Relaxed structures from a DFT study of an adlayer of CH3C on Co/Si-terminated CoSi2(110)

They can include metastable forms and reference structures, such as a clean host or a free molecule. Learned potentials proposed many of the starting structures, and made any amorphous part.

A slab (C22Co30H33Si60), relaxed in rev-vdW-DF2 with the first 54 atoms held:
145
Lattice="11.3475 0 0 -3.7825 10.6985 0 0 0 25" pbc="T T F"
Co 0 0 6
Si 6.935 0.446 6
Si 9.456 1.337 6
Co 5.043 1.783 6
Si 0.63 2.229 6
Si 3.152 3.12 6
Co -1.261 3.566 6
Si 5.674 4.012 6
Si 8.195 4.904 6
Co 3.783 5.349 6
Si -0.63 5.795 6
Si 1.891 6.687 6
Co -2.522 7.132 6
Si 4.413 7.578 6
Si 6.935 8.47 6
Co 2.522 8.915 6
Si -1.891 9.361 6
Si 0.63 10.253 6
Si 1.261 0.446 7.891
Co 8.195 0.892 7.891
Si 3.783 1.337 7.891
Si 6.304 2.229 7.891
Co 1.891 2.675 7.891
Si 8.826 3.12 7.891
Si 0 4.012 7.891
Co 6.935 4.458 7.891
Si 2.522 4.904 7.891
Si 5.043 5.795 7.891
Co 0.63 6.241 7.891
Si 7.565 6.687 7.891
Si -1.261 7.578 7.891
Co 5.674 8.024 7.891
Si 1.261 8.47 7.891
Si 3.782 9.361 7.891
Co -0.63 9.807 7.891
Si 6.304 10.253 7.891
Co 0 0 9.783
Si 6.935 0.446 9.783
Si 9.456 1.337 9.783
Co 5.043 1.783 9.783
Si 0.63 2.229 9.783
Si 3.152 3.12 9.783
Co -1.261 3.566 9.783
Si 5.674 4.012 9.783
Si 8.195 4.904 9.783
Co 3.783 5.349 9.783
Si -0.63 5.795 9.783
Si 1.891 6.687 9.783
Co -2.522 7.132 9.783
Si 4.413 7.578 9.783
Si 6.935 8.47 9.783
Co 2.522 8.915 9.783
Si -1.891 9.361 9.783
Si 0.63 10.253 9.783
Si 7.527 6.636 11.535
Si 1.175 0.441 11.634
Si 3.769 1.304 11.579
Si 0.031 4.071 11.569
Si 5.036 5.817 11.596
Si 1.233 8.467 11.593
Si 3.838 9.422 11.583
Si 6.266 10.284 11.572
Si 6.272 2.145 11.668
Co 1.803 2.638 11.707
Si 8.896 3.223 11.683
Si 2.599 4.85 11.667
Si -1.362 7.584 11.724
Co 6.876 4.452 11.807
Co 5.718 8.044 11.767
Co -0.667 9.84 11.783
Co 8.268 1.011 11.881
Co 0.613 6.281 11.889
Co 2.817 8.339 13.242
Si 3.179 2.89 13.396
Co 4.98 1.413 13.484
Co 4.188 4.957 13.493
Co 8.223 7.322 13.502
Co 10.506 0.434 13.592
Co -0.625 4.393 13.649
Si 8.34 4.707 13.579
Si 2.061 5.953 13.741
Si 6.74 9.002 13.714
Si -1.876 9.349 13.687
Si 0.837 9.527 13.734
Si 0.926 1.846 13.751
Si 6.037 3.438 13.76
Si 5.13 7.061 13.77
Si 3.511 10.519 13.77
Si 8.874 2.001 14.041
Si -0.423 6.748 14.032
C -0.656 2.575 14.533
C -2.055 5.962 14.539
C 1.004 0.091 14.563
C 3.475 6.857 14.553
C 5.64 0.074 14.697
C 4.456 3.099 14.704
C 7.649 3.337 14.717
C -0.44 8.545 14.723
C 8.77 0.265 14.804
C 0.71 5.439 14.862
C 6.546 7.585 14.858
C 9.123 5.78 16.038
C -0.546 2.546 16.068
C 3.398 7.117 16.054
C -2.716 10.617 16.078
C 5.678 0.07 16.214
C 4.156 3.113 16.191
C 7.446 3.296 16.238
C 0.947 5.192 16.342
H 8.079 5.655 16.315
H 2.432 7.566 16.321
C -0.35 8.591 16.254
C 5.082 10.575 16.276
H 0.488 2.585 16.437
H 3.179 2.647 16.403
H -1.699 4.889 16.388
C 6.61 7.484 16.366
H 4.168 7.826 16.369
H -2.795 9.558 16.365
H 2.034 0.289 16.461
H 10.318 1.67 16.511
H 6.954 2.359 16.517
H -1.06 3.404 16.51
H 1.715 4.419 16.502
H 4.424 9.727 16.511
H 4.736 0.45 16.633
H 0.295 0.451 16.634
H 6.481 0.707 16.598
H 4.12 4.146 16.576
H 6.788 4.108 16.585
H -1.817 6.613 16.617
H 0.493 7.995 16.633
H -0.222 9.609 16.627
H 2.067 9.767 16.638
H 6.098 10.27 16.555
H 3.523 6.207 16.663
H 6.314 6.484 16.728
H -1.256 8.212 16.741
H 4.909 2.578 16.782
H 8.371 3.353 16.821
H 7.618 7.689 16.751
H 0.057 4.874 16.891
H 1.293 6.094 16.862
H 5.947 8.203 16.864
H 8.577 0.692 16.962

A slab (C22Co30H33Si60), relaxed in rev-vdW-DF2 with the first 54 atoms held:
145
Lattice="11.3475 0 0 -3.7825 10.6985 0 0 0 25" pbc="T T F"
Co 0 0 6
Si 6.935 0.446 6
Si 9.456 1.337 6
Co 5.043 1.783 6
Si 0.63 2.229 6
Si 3.152 3.12 6
Co -1.261 3.566 6
Si 5.674 4.012 6
Si 8.195 4.904 6
Co 3.783 5.349 6
Si -0.63 5.795 6
Si 1.891 6.687 6
Co -2.522 7.132 6
Si 4.413 7.578 6
Si 6.935 8.47 6
Co 2.522 8.915 6
Si -1.891 9.361 6
Si 0.63 10.253 6
Si 1.261 0.446 7.891
Co 8.195 0.892 7.891
Si 3.783 1.337 7.891
Si 6.304 2.229 7.891
Co 1.891 2.675 7.891
Si 8.826 3.12 7.891
Si 0 4.012 7.891
Co 6.935 4.458 7.891
Si 2.522 4.904 7.891
Si 5.043 5.795 7.891
Co 0.63 6.241 7.891
Si 7.565 6.687 7.891
Si -1.261 7.578 7.891
Co 5.674 8.024 7.891
Si 1.261 8.47 7.891
Si 3.782 9.361 7.891
Co -0.63 9.807 7.891
Si 6.304 10.253 7.891
Co 0 0 9.783
Si 6.935 0.446 9.783
Si 9.456 1.337 9.783
Co 5.043 1.783 9.783
Si 0.63 2.229 9.783
Si 3.152 3.12 9.783
Co -1.261 3.566 9.783
Si 5.674 4.012 9.783
Si 8.195 4.904 9.783
Co 3.783 5.349 9.783
Si -0.63 5.795 9.783
Si 1.891 6.687 9.783
Co -2.522 7.132 9.783
Si 4.413 7.578 9.783
Si 6.935 8.47 9.783
Co 2.522 8.915 9.783
Si -1.891 9.361 9.783
Si 0.63 10.253 9.783
Si 1.183 0.423 11.637
Si 3.77 1.302 11.575
Si 0.025 4.073 11.561
Si 5.055 5.81 11.576
Si 7.542 6.699 11.615
Si 1.243 8.459 11.591
Si 3.83 9.451 11.568
Si 6.261 10.268 11.567
Si 6.284 2.15 11.659
Co 1.791 2.635 11.736
Si 8.896 3.205 11.676
Si 2.624 4.836 11.668
Si -1.305 7.568 11.712
Co 5.651 8.04 11.716
Co 6.896 4.462 11.811
Co -0.635 9.837 11.778
Co 8.272 1.003 11.886
Co 0.677 6.262 11.89
Co 2.866 8.306 13.209
Si 3.22 2.885 13.376
Co 5.003 1.395 13.472
Co 4.241 4.937 13.481
Co 8.482 7.276 13.546
Co 10.552 0.341 13.606
Si 8.374 4.67 13.575
Si 6.888 8.873 13.594
Si 0.924 1.821 13.745
Co -0.515 4.364 13.697
Si 2.13 5.952 13.745
Si 5.201 7.033 13.748
Si -1.808 9.379 13.686
Si 0.891 9.5 13.739
Si 6.064 3.415 13.762
Si 3.549 10.481 13.784
Si 8.901 1.957 14.045
Si -0.357 6.74 14.006
C 1.057 0.091 14.582
C -0.649 2.54 14.558
C -1.888 5.785 14.553
C 3.558 6.843 14.551
C 5.674 0.068 14.694
C 4.481 3.075 14.703
C 7.679 3.305 14.712
C -0.399 8.526 14.732
C 8.813 0.219 14.81
C 6.68 7.487 14.783
C 0.789 5.43 14.871
C -0.502 2.483 16.085
C 9.263 5.668 16.053
C 3.477 7.086 16.055
C -2.669 10.589 16.091
C 5.702 0.06 16.211
C 4.176 3.09 16.188
C 7.472 3.273 16.233
H 8.207 5.673 16.313
C 6.728 7.446 16.295
H 2.519 7.552 16.324
C -0.308 8.559 16.262
C 5.111 10.533 16.284
H 0.543 2.513 16.427
H 3.192 2.638 16.398
H 9.67 4.737 16.449
C 1.012 5.176 16.35
H 4.261 7.772 16.388
H -2.71 9.522 16.35
H 2.063 0.288 16.493
H 10.367 1.605 16.527
H 6.922 2.368 16.508
H 1.796 4.418 16.503
H 4.45 9.687 16.517
H 4.755 0.431 16.627
H 6.499 0.7 16.602
H -0.997 3.336 16.558
H 4.156 4.122 16.575
H 6.866 4.125 16.584
H -1.593 6.471 16.608
H 0.547 7.973 16.632
H -0.197 9.575 16.645
H 2.097 9.757 16.632
H 6.125 10.228 16.571
H 0.317 0.378 16.652
H 3.579 6.165 16.65
H 6.424 6.463 16.695
H 7.734 7.661 16.682
H -1.208 8.158 16.743
H 4.919 2.544 16.78
H 8.398 3.267 16.816
H 6.065 8.188 16.759
H 0.124 4.823 16.879
H 1.331 6.079 16.889
H 8.601 0.653 16.965

A slab (C22Co30H33Si60), relaxed in rev-vdW-DF2 with the first 54 atoms held:
145
Lattice="11.3475 0 0 -3.7825 10.6985 0 0 0 25" pbc="T T F"
Co 0 0 6
Si 6.935 0.446 6
Si 9.456 1.337 6
Co 5.043 1.783 6
Si 0.63 2.229 6
Si 3.152 3.12 6
Co -1.261 3.566 6
Si 5.674 4.012 6
Si 8.195 4.904 6
Co 3.783 5.349 6
Si -0.63 5.795 6
Si 1.891 6.687 6
Co -2.522 7.132 6
Si 4.413 7.578 6
Si 6.935 8.47 6
Co 2.522 8.915 6
Si -1.891 9.361 6
Si 0.63 10.253 6
Si 1.261 0.446 7.891
Co 8.195 0.892 7.891
Si 3.783 1.337 7.891
Si 6.304 2.229 7.891
Co 1.891 2.675 7.891
Si 8.826 3.12 7.891
Si 0 4.012 7.891
Co 6.935 4.458 7.891
Si 2.522 4.904 7.891
Si 5.043 5.795 7.891
Co 0.63 6.241 7.891
Si 7.565 6.687 7.891
Si -1.261 7.578 7.891
Co 5.674 8.024 7.891
Si 1.261 8.47 7.891
Si 3.782 9.361 7.891
Co -0.63 9.807 7.891
Si 6.304 10.253 7.891
Co 0 0 9.783
Si 6.935 0.446 9.783
Si 9.456 1.337 9.783
Co 5.043 1.783 9.783
Si 0.63 2.229 9.783
Si 3.152 3.12 9.783
Co -1.261 3.566 9.783
Si 5.674 4.012 9.783
Si 8.195 4.904 9.783
Co 3.783 5.349 9.783
Si -0.63 5.795 9.783
Si 1.891 6.687 9.783
Co -2.522 7.132 9.783
Si 4.413 7.578 9.783
Si 6.935 8.47 9.783
Co 2.522 8.915 9.783
Si -1.891 9.361 9.783
Si 0.63 10.253 9.783
Si 1.182 0.423 11.638
Si 3.771 1.302 11.575
Si 0.025 4.073 11.561
Si 5.054 5.809 11.577
Si 7.542 6.699 11.614
Si 1.243 8.459 11.591
Si 3.829 9.45 11.568
Si 6.261 10.268 11.567
Si 6.284 2.15 11.658
Co 1.792 2.635 11.736
Si 8.895 3.206 11.676
Si 2.624 4.836 11.668
Si -1.306 7.568 11.713
Co 5.65 8.04 11.716
Co 6.896 4.462 11.81
Co -0.636 9.837 11.778
Co 8.272 1.003 11.885
Co 0.676 6.262 11.889
Co 2.865 8.308 13.211
Si 3.219 2.884 13.378
Co 5.003 1.397 13.473
Co 4.239 4.938 13.483
Co 8.481 7.277 13.545
Co 10.553 0.342 13.605
Si 8.373 4.671 13.575
Si 6.887 8.874 13.594
Si 0.925 1.823 13.746
Co -0.515 4.366 13.696
Si 2.129 5.953 13.745
Si 5.199 7.034 13.748
Si -1.809 9.38 13.687
Si 0.89 9.502 13.738
Si 6.063 3.416 13.761
Si 3.55 10.483 13.784
Si 8.903 1.959 14.044
Si -0.361 6.743 14.006
C 1.058 0.093 14.583
C -0.647 2.542 14.557
C -1.892 5.787 14.555
C 3.557 6.843 14.551
C 5.674 0.069 14.694
C 4.481 3.079 14.704
C 7.679 3.305 14.711
C -0.399 8.528 14.733
C 8.814 0.222 14.81
C 6.679 7.487 14.782
C 0.787 5.431 14.87
C -0.504 2.484 16.085
C 9.257 5.668 16.054
C 3.477 7.086 16.055
C -2.662 10.593 16.093
C 5.702 0.058 16.211
C 4.177 3.091 16.189
C 7.469 3.271 16.231
C 1.009 5.176 16.348
H 8.2 5.66 16.312
C 6.728 7.448 16.294
H 2.518 7.552 16.324
C -0.307 8.556 16.262
C 5.114 10.534 16.282
H 0.54 2.518 16.429
H 3.195 2.634 16.399
H 4.262 7.77 16.387
H -2.704 9.527 16.355
H 2.073 0.292 16.489
H 10.369 1.602 16.522
H 6.925 2.362 16.504
H 1.79 4.414 16.498
H -1.676 4.74 16.45
H 4.456 9.685 16.515
H 4.754 0.429 16.626
H 6.5 0.696 16.604
H -1.004 3.334 16.558
H 4.153 4.122 16.577
H 6.858 4.118 16.583
H -1.609 6.475 16.611
H 0.547 7.968 16.63
H -0.196 9.571 16.65
H 2.094 9.753 16.631
H 6.129 10.232 16.568
H 0.327 0.385 16.658
H 3.577 6.165 16.651
H 6.422 6.465 16.695
H 7.734 7.661 16.681
H -1.207 8.153 16.741
H 4.923 2.547 16.78
H 8.395 3.269 16.816
H 6.066 8.191 16.758
H 0.121 4.827 16.878
H 1.334 6.076 16.888
H 8.602 0.651 16.965

A slab (C22Co30H33Si60), relaxed in rev-vdW-DF2 with the first 54 atoms held:
145
Lattice="11.3475 0 0 -3.7825 10.6985 0 0 0 25" pbc="T T F"
Co 0 0 6
Si 6.935 0.446 6
Si 9.456 1.337 6
Co 5.043 1.783 6
Si 0.63 2.229 6
Si 3.152 3.12 6
Co -1.261 3.566 6
Si 5.674 4.012 6
Si 8.195 4.904 6
Co 3.783 5.349 6
Si -0.63 5.795 6
Si 1.891 6.687 6
Co -2.522 7.132 6
Si 4.413 7.578 6
Si 6.935 8.47 6
Co 2.522 8.915 6
Si -1.891 9.361 6
Si 0.63 10.253 6
Si 1.261 0.446 7.891
Co 8.195 0.892 7.891
Si 3.783 1.337 7.891
Si 6.304 2.229 7.891
Co 1.891 2.675 7.891
Si 8.826 3.12 7.891
Si 0 4.012 7.891
Co 6.935 4.458 7.891
Si 2.522 4.904 7.891
Si 5.043 5.795 7.891
Co 0.63 6.241 7.891
Si 7.565 6.687 7.891
Si -1.261 7.578 7.891
Co 5.674 8.024 7.891
Si 1.261 8.47 7.891
Si 3.782 9.361 7.891
Co -0.63 9.807 7.891
Si 6.304 10.253 7.891
Co 0 0 9.783
Si 6.935 0.446 9.783
Si 9.456 1.337 9.783
Co 5.043 1.783 9.783
Si 0.63 2.229 9.783
Si 3.152 3.12 9.783
Co -1.261 3.566 9.783
Si 5.674 4.012 9.783
Si 8.195 4.904 9.783
Co 3.783 5.349 9.783
Si -0.63 5.795 9.783
Si 1.891 6.687 9.783
Co -2.522 7.132 9.783
Si 4.413 7.578 9.783
Si 6.935 8.47 9.783
Co 2.522 8.915 9.783
Si -1.891 9.361 9.783
Si 0.63 10.253 9.783
Si 7.526 6.635 11.532
Si 1.175 0.443 11.634
Si 3.77 1.304 11.579
Si 0.033 4.071 11.569
Si 5.035 5.818 11.597
Si 1.231 8.467 11.592
Si 3.838 9.421 11.583
Si 6.266 10.285 11.572
Si 6.271 2.146 11.668
Co 1.804 2.638 11.705
Si 8.896 3.225 11.683
Si 2.597 4.851 11.667
Si -1.366 7.585 11.725
Co 6.875 4.453 11.807
Co 5.721 8.045 11.771
Co -0.67 9.84 11.783
Co 8.267 1.013 11.879
Co 0.608 6.282 11.888
Co 2.813 8.341 13.243
Si 3.178 2.889 13.397
Co 4.98 1.416 13.484
Co 4.184 4.96 13.494
Co 8.204 7.327 13.5
Co 10.504 0.44 13.589
Co -0.632 4.395 13.645
Si 8.338 4.712 13.58
Si 2.055 5.953 13.742
Si 6.73 9.011 13.72
Si -1.882 9.347 13.686
Si 0.833 9.529 13.733
Si 0.927 1.848 13.752
Si 6.037 3.441 13.76
Si 5.123 7.065 13.771
Si 3.508 10.523 13.768
Si 8.873 2.005 14.04
Si -0.429 6.749 14.034
C -0.656 2.578 14.53
C -2.068 5.978 14.541
C 1 0.091 14.562
C 3.468 6.859 14.553
C 5.637 0.075 14.696
C 4.456 3.104 14.704
C 7.649 3.34 14.717
C -0.445 8.547 14.722
C 8.768 0.268 14.802
C 0.704 5.44 14.862
C 6.536 7.593 14.862
C 9.11 5.79 16.039
C -0.55 2.553 16.066
C 3.388 7.12 16.054
C -2.721 10.62 16.077
C 5.673 0.072 16.213
C 4.156 3.121 16.191
C 7.447 3.297 16.238
C 0.939 5.196 16.343
H 8.066 5.658 16.315
H 2.42 7.567 16.318
C -0.356 8.595 16.253
C 5.077 10.578 16.275
H 0.483 2.591 16.437
H 3.174 2.665 16.403
H -1.706 4.901 16.385
C 6.598 7.488 16.37
H 4.155 7.832 16.367
H -2.797 9.562 16.366
H 2.026 0.297 16.461
H 10.312 1.678 16.509
H 6.955 2.36 16.517
H -1.063 3.413 16.504
H 1.709 4.425 16.506
H 4.418 9.73 16.508
H 0.286 0.454 16.629
H 4.729 0.452 16.629
H 6.473 0.711 16.598
H 6.787 4.108 16.586
H 4.131 4.154 16.576
H -1.835 6.622 16.621
H 0.49 8.005 16.634
H -0.233 9.615 16.624
H 2.062 9.77 16.639
H 6.092 10.273 16.555
H 3.515 6.212 16.664
H 6.304 6.486 16.729
H -1.26 8.213 16.74
H 4.904 2.578 16.781
H 8.371 3.355 16.821
H 7.605 7.693 16.757
H 0.049 4.877 16.89
H 1.281 6.1 16.862
H 5.933 8.204 16.87
H 8.571 0.696 16.959

A slab (C24Co30H36Si60), relaxed in rev-vdW-DF2 with the first 54 atoms held:
150
Lattice="11.3475 0 0 -3.7825 10.6985 0 0 0 25" pbc="T T F"
Co 0 0 6
Si 6.935 0.446 6
Si 9.456 1.337 6
Co 5.043 1.783 6
Si 0.63 2.229 6
Si 3.152 3.12 6
Co -1.261 3.566 6
Si 5.674 4.012 6
Si 8.195 4.904 6
Co 3.783 5.349 6
Si -0.63 5.795 6
Si 1.891 6.687 6
Co -2.522 7.132 6
Si 4.413 7.578 6
Si 6.935 8.47 6
Co 2.522 8.915 6
Si -1.891 9.361 6
Si 0.63 10.253 6
Si 1.261 0.446 7.891
Co 8.195 0.892 7.891
Si 3.783 1.337 7.891
Si 6.304 2.229 7.891
Co 1.891 2.675 7.891
Si 8.826 3.12 7.891
Si 0 4.012 7.891
Co 6.935 4.458 7.891
Si 2.522 4.904 7.891
Si 5.043 5.795 7.891
Co 0.63 6.241 7.891
Si 7.565 6.687 7.891
Si -1.261 7.578 7.891
Co 5.674 8.024 7.891
Si 1.261 8.47 7.891
Si 3.782 9.361 7.891
Co -0.63 9.807 7.891
Si 6.304 10.253 7.891
Co 0 0 9.783
Si 6.935 0.446 9.783
Si 9.456 1.337 9.783
Co 5.043 1.783 9.783
Si 0.63 2.229 9.783
Si 3.152 3.12 9.783
Co -1.261 3.566 9.783
Si 5.674 4.012 9.783
Si 8.195 4.904 9.783
Co 3.783 5.349 9.783
Si -0.63 5.795 9.783
Si 1.891 6.687 9.783
Co -2.522 7.132 9.783
Si 4.413 7.578 9.783
Si 6.935 8.47 9.783
Co 2.522 8.915 9.783
Si -1.891 9.361 9.783
Si 0.63 10.253 9.783
Si 8.575 3.081 11.428
Si 0.18 4.167 11.438
Si -1.079 7.71 11.433
Si 1.414 0.575 11.453
Si 7.336 6.659 11.479
Si 6.091 10.282 11.478
Si 3.767 1.366 11.567
Si 2.545 4.947 11.624
Si 3.788 9.361 11.572
Si 6.137 2.214 11.731
Co 6.846 4.483 11.736
Si 1.388 8.572 11.713
Co 1.896 2.727 11.809
Si 4.912 5.848 11.843
Co 0.674 6.344 11.803
Co 5.665 8.067 11.77
Co -0.608 9.856 11.789
Co 8.051 0.915 11.859
Co -1.016 2.896 12.749
Co -2.277 6.466 12.784
Co -3.52 10.032 12.797
Si 5.825 3.781 13.6
Si 8.52 4.048 13.643
Co 3.237 5.673 13.632
Co 3.112 9.547 13.63
Si 9.672 0.47 13.702
Si 0.961 1.404 13.702
Co 4.089 1.955 13.658
Si -0.301 4.99 13.657
Si 7.316 7.719 13.747
Si -1.509 8.502 13.689
Si 0.752 9.954 13.66
Si 4.698 7.548 13.793
Si 2.369 3.6 13.888
Si 1.304 7.088 13.926
Si 7.104 1.251 14.047
C 10.66 1.869 14.406
C 4.204 4.049 14.4
C -1.908 5.43 14.454
C 2.99 7.679 14.524
C -3.028 9.114 14.485
C 5.379 0.656 14.595
C 7.244 3.106 14.683
C 1.278 5.183 14.703
C 0.092 8.428 14.684
C 2.356 1.945 14.813
C 4.487 10.641 14.794
C 6.044 7.195 14.934
C 10.421 2.357 15.809
C 9.098 5.919 15.838
C -3.337 9.666 15.849
H -0.666 3.416 15.933
C 4.267 4.166 15.918
H 0.765 0.009 15.952
H 8.035 5.771 16.032
H -2.052 6.991 15.963
H 6.934 9.644 16.036
C 5.243 0.509 16.11
H 9.371 2.251 16.078
C 3.021 7.594 16.064
C 7.335 3.266 16.22
C 1.14 5.024 16.229
H 4.805 5.079 16.199
C -0.063 8.481 16.213
C 2.38 1.69 16.307
C 4.733 10.415 16.279
H 4.238 0.22 16.41
H 4.795 3.315 16.368
H 3.285 4.207 16.392
H 3.663 6.78 16.424
C 6.204 7.106 16.435
H 2.442 0.618 16.54
H 8.308 3.652 16.534
H 1.133 3.974 16.545
H 2.034 7.426 16.494
H 3.397 8.522 16.505
H -0.887 9.145 16.509
H 5.104 9.402 16.474
H 2.14 10.447 16.514
H 5.47 1.452 16.628
H -0.359 1.788 16.564
H 6.597 3.969 16.618
H -1.706 5.386 16.639
H 0.206 5.475 16.59
H -0.281 7.494 16.641
H 9.276 0.398 16.687
H 0.831 8.853 16.718
H -2.86 9.101 16.669
H 1.476 2.058 16.819
H 3.23 2.162 16.809
H 7.2 2.315 16.753
H 1.948 5.513 16.782
H 6.21 6.064 16.805
H 7.148 7.537 16.792
H 3.842 10.559 16.905
H 5.402 7.604 16.995

A slab (C24Co30H36Si60), relaxed in rev-vdW-DF2 with the first 54 atoms held:
150
Lattice="11.3475 0 0 -3.7825 10.6985 0 0 0 25" pbc="T T F"
Co 0 0 6
Si 6.935 0.446 6
Si 9.456 1.337 6
Co 5.043 1.783 6
Si 0.63 2.229 6
Si 3.152 3.12 6
Co -1.261 3.566 6
Si 5.674 4.012 6
Si 8.195 4.904 6
Co 3.783 5.349 6
Si -0.63 5.795 6
Si 1.891 6.687 6
Co -2.522 7.132 6
Si 4.413 7.578 6
Si 6.935 8.47 6
Co 2.522 8.915 6
Si -1.891 9.361 6
Si 0.63 10.253 6
Si 1.261 0.446 7.891
Co 8.195 0.892 7.891
Si 3.783 1.337 7.891
Si 6.304 2.229 7.891
Co 1.891 2.675 7.891
Si 8.826 3.12 7.891
Si 0 4.012 7.891
Co 6.935 4.458 7.891
Si 2.522 4.904 7.891
Si 5.043 5.795 7.891
Co 0.63 6.241 7.891
Si 7.565 6.687 7.891
Si -1.261 7.578 7.891
Co 5.674 8.024 7.891
Si 1.261 8.47 7.891
Si 3.782 9.361 7.891
Co -0.63 9.807 7.891
Si 6.304 10.253 7.891
Co 0 0 9.783
Si 6.935 0.446 9.783
Si 9.456 1.337 9.783
Co 5.043 1.783 9.783
Si 0.63 2.229 9.783
Si 3.152 3.12 9.783
Co -1.261 3.566 9.783
Si 5.674 4.012 9.783
Si 8.195 4.904 9.783
Co 3.783 5.349 9.783
Si -0.63 5.795 9.783
Si 1.891 6.687 9.783
Co -2.522 7.132 9.783
Si 4.413 7.578 9.783
Si 6.935 8.47 9.783
Co 2.522 8.915 9.783
Si -1.891 9.361 9.783
Si 0.63 10.253 9.783
Si 8.683 3.091 11.475
Si 0.155 4.128 11.48
Si 7.384 6.679 11.493
Si -1.124 7.669 11.474
Si 1.297 0.525 11.556
Si 3.737 1.31 11.554
Si 5.025 5.834 11.611
Si 3.829 9.37 11.557
Si 6.306 10.245 11.58
Si 6.119 2.258 11.717
Si 1.364 8.586 11.721
Co 8.068 0.92 11.813
Co 1.966 2.785 11.808
Co 6.906 4.467 11.802
Si 2.591 5.05 11.75
Co 0.666 6.337 11.789
Co 5.68 8.075 11.845
Co -0.7 9.827 11.828
Co -0.949 2.832 12.934
Co 9.035 6.419 12.877
Co -3.511 10.343 13.343
Co 2.87 9.664 13.536
Si 9.504 0.631 13.622
Co 4.198 2.021 13.568
Si 1.205 1.747 13.704
Si 5.726 3.803 13.699
Si 8.482 3.961 13.687
Si -0.321 4.905 13.723
Si 7.262 7.743 13.747
Si 0.594 9.891 13.676
Co 4.531 6.287 13.753
Si -1.518 8.393 13.762
Si 6.93 1.231 13.919
Si 1.383 6.983 13.914
Si 4.749 8.568 13.906
Si 2.679 4.056 14.099
C 3.079 7.636 14.412
C -0.449 1.464 14.473
C 9.402 5.333 14.508
C 5.256 0.579 14.561
C 7.203 2.993 14.697
C 1.225 5.22 14.749
C 0.12 8.322 14.711
C -2.991 9.028 14.652
C 4.454 10.464 14.685
C 2.554 2.29 14.817
C 4.379 4.656 14.751
C 5.836 7.389 14.901
C 9.158 5.774 15.925
C 3.053 7.56 15.944
C -0.597 1.743 15.962
C 5.148 0.508 16.085
H 8.087 5.774 16.139
H -1.829 6.791 16.107
C -3.159 9.34 16.118
H -0.33 2.787 16.168
C 7.446 3.11 16.212
C 4.628 4.431 16.236
C -0.059 8.456 16.235
C 4.5 10.454 16.22
H 9.729 1.603 16.313
C 2.489 2.01 16.314
C 1.047 5.086 16.282
H 3.038 6.515 16.275
H 7.171 9.681 16.332
H 4.148 0.217 16.409
C 5.987 7.276 16.41
H 2.163 8.033 16.361
H 3.906 8.021 16.43
H -2.49 10.157 16.421
H 2.287 0.948 16.516
H 5.352 1.481 16.548
H 8.496 2.907 16.458
H 4.726 3.365 16.467
H -0.865 9.152 16.485
H 2.069 10.491 16.525
H 8.038 0.736 16.644
H 0.045 1.114 16.589
H 7.25 4.12 16.58
H 0.257 4.375 16.558
H 5.557 4.9 16.565
H 5.49 10.179 16.604
H -1.716 5.114 16.672
H 6.942 6.831 16.712
H -0.304 7.506 16.722
H 3.784 9.756 16.657
H 6.831 2.437 16.82
H 1.692 2.579 16.81
H 1.957 4.736 16.784
H 0.783 6.039 16.753
H -2.95 8.489 16.786
H 0.82 8.849 16.753
H 3.41 2.25 16.853
H 3.826 4.824 16.879
H 5.206 6.669 16.872
H 5.941 8.249 16.915
